Relaxed structures: Ag(111) on ScPO4(100) (zircon structure)

The metal film is strained to fit the substrate, and the learned potential PET-MAD placed it. DFT then relaxed the substrate's upper half and the film's two nearest planes, with the rest of the film rigid.

The substrate's slab alone (72 O, 18 P and 18 Sc atoms), relaxed in r2SCAN+rVV10:
108
Lattice="5.7897 0 0 0 19.6951 0 0 0 29.5057" pbc="T T F"
O 3.948 0.001 5.501
O 3.288 3.282 5.5
O 3.948 6.566 5.501
O 3.288 9.847 5.5
O 3.948 13.131 5.501
O 3.288 16.412 5.5
P 2.901 0 6.591
O 1.878 1.169 6.576
O 5.36 2.115 6.573
P 4.336 3.283 6.59
O 5.359 4.452 6.573
O 1.876 5.397 6.571
P 2.901 6.565 6.591
O 1.878 7.734 6.576
O 5.36 8.68 6.573
P 4.336 9.848 6.59
O 5.359 11.017 6.573
O 1.876 11.962 6.571
P 2.901 13.13 6.591
O 1.878 14.299 6.576
O 5.36 15.245 6.573
P 4.336 16.413 6.59
O 5.359 17.582 6.573
O 1.876 18.527 6.571
Sc 5.697 0 6.744
Sc 1.54 3.284 6.745
Sc 5.697 6.565 6.744
Sc 1.54 9.849 6.745
Sc 5.697 13.13 6.744
Sc 1.54 16.414 6.745
O 3.805 -0.002 7.872
O 3.431 3.284 7.872
O 3.805 6.563 7.872
O 3.431 9.849 7.872
O 3.805 13.128 7.872
O 3.431 16.414 7.872
O 0.467 -0.001 8.785
O 0.98 3.283 8.785
O 0.467 6.564 8.785
O 0.98 9.848 8.785
O 0.467 13.129 8.785
O 0.98 16.413 8.785
P 1.447 0 9.972
Sc 4.342 0 9.972
O 2.422 1.187 9.972
O 4.815 2.095 9.972
P 0 3.283 9.972
Sc 2.895 3.283 9.972
O 4.815 4.47 9.972
O 2.422 5.378 9.972
P 1.447 6.565 9.972
Sc 4.342 6.565 9.972
O 2.422 7.752 9.972
O 4.815 8.66 9.972
P 0 9.848 9.972
Sc 2.895 9.848 9.972
O 4.815 11.035 9.972
O 2.422 11.943 9.972
P 1.447 13.13 9.972
Sc 4.342 13.13 9.972
O 2.422 14.318 9.972
O 4.815 15.225 9.972
P 0 16.413 9.972
Sc 2.895 16.413 9.972
O 4.815 17.6 9.972
O 2.422 18.508 9.972
O 0.466 0 11.158
O 0.981 3.283 11.157
O 0.466 6.565 11.158
O 0.981 9.848 11.157
O 0.466 13.13 11.158
O 0.981 16.413 11.157
O 3.432 3.284 12.069
O 3.805 6.562 12.068
O 3.432 9.849 12.069
O 3.805 13.127 12.068
O 3.432 16.414 12.069
O 3.805 19.692 12.068
Sc 5.698 -0.001 13.2
Sc 1.543 3.283 13.199
Sc 5.698 6.564 13.2
Sc 1.543 9.848 13.199
Sc 5.698 13.129 13.2
Sc 1.543 16.413 13.199
P 2.901 -0.001 13.35
O 1.88 1.169 13.364
O 5.36 2.113 13.367
P 4.337 3.282 13.351
O 5.36 4.45 13.369
O 1.876 5.397 13.369
P 2.901 6.564 13.35
O 1.88 7.734 13.364
O 5.36 8.678 13.367
P 4.337 9.847 13.351
O 5.36 11.016 13.369
O 1.876 11.962 13.369
P 2.901 13.129 13.35
O 1.88 14.299 13.364
O 5.36 15.243 13.367
P 4.337 16.412 13.351
O 5.36 17.581 13.369
O 1.876 18.527 13.369
O 3.949 -0.001 14.44
O 3.29 3.28 14.441
O 3.949 6.564 14.44
O 3.29 9.845 14.441
O 3.949 13.129 14.44
O 3.29 16.41 14.441

The strained film alone (64 Ag atoms), relaxed in r2SCAN+rVV10:
64
Lattice="5.7897 0 0 0 19.6951 0 0 0 29.5057" pbc="T T F"
Ag 0.251 2.046 16.719
Ag 3.146 2.046 16.719
Ag 1.698 4.508 16.719
Ag 4.593 4.508 16.719
Ag 0.251 6.97 16.719
Ag 3.146 6.97 16.719
Ag 1.698 9.432 16.719
Ag 4.593 9.432 16.719
Ag 0.251 11.894 16.719
Ag 3.146 11.894 16.719
Ag 1.698 14.356 16.719
Ag 4.593 14.356 16.719
Ag 0.251 16.818 16.719
Ag 3.146 16.818 16.719
Ag 1.698 19.28 16.719
Ag 4.593 19.28 16.719
Ag 0.251 0.385 19.07
Ag 3.146 0.385 19.07
Ag 1.699 2.847 19.07
Ag 4.594 2.847 19.07
Ag 0.251 5.309 19.07
Ag 3.146 5.309 19.07
Ag 1.699 7.77 19.07
Ag 4.594 7.77 19.07
Ag 0.251 10.232 19.07
Ag 3.146 10.232 19.07
Ag 1.699 12.694 19.07
Ag 4.594 12.694 19.07
Ag 0.251 15.156 19.07
Ag 3.146 15.156 19.07
Ag 1.699 17.618 19.07
Ag 4.594 17.618 19.07
Ag 1.7 1.183 21.413
Ag 4.595 1.183 21.413
Ag 0.253 3.645 21.413
Ag 3.147 3.645 21.413
Ag 1.7 6.107 21.413
Ag 4.595 6.107 21.413
Ag 0.253 8.569 21.413
Ag 3.147 8.569 21.413
Ag 1.7 11.031 21.413
Ag 4.595 11.031 21.413
Ag 0.253 13.493 21.413
Ag 3.147 13.493 21.413
Ag 1.7 15.954 21.413
Ag 4.595 15.954 21.413
Ag 0.253 18.416 21.413
Ag 3.147 18.416 21.413
Ag 0.253 2.004 23.766
Ag 3.147 2.004 23.766
Ag 1.7 4.466 23.766
Ag 4.595 4.466 23.766
Ag 0.253 6.927 23.766
Ag 3.147 6.927 23.766
Ag 1.7 9.389 23.766
Ag 4.595 9.389 23.766
Ag 0.253 11.851 23.766
Ag 3.147 11.851 23.766
Ag 1.7 14.313 23.766
Ag 4.595 14.313 23.766
Ag 0.253 16.775 23.766
Ag 3.147 16.775 23.766
Ag 1.7 19.237 23.766
Ag 4.595 19.237 23.766
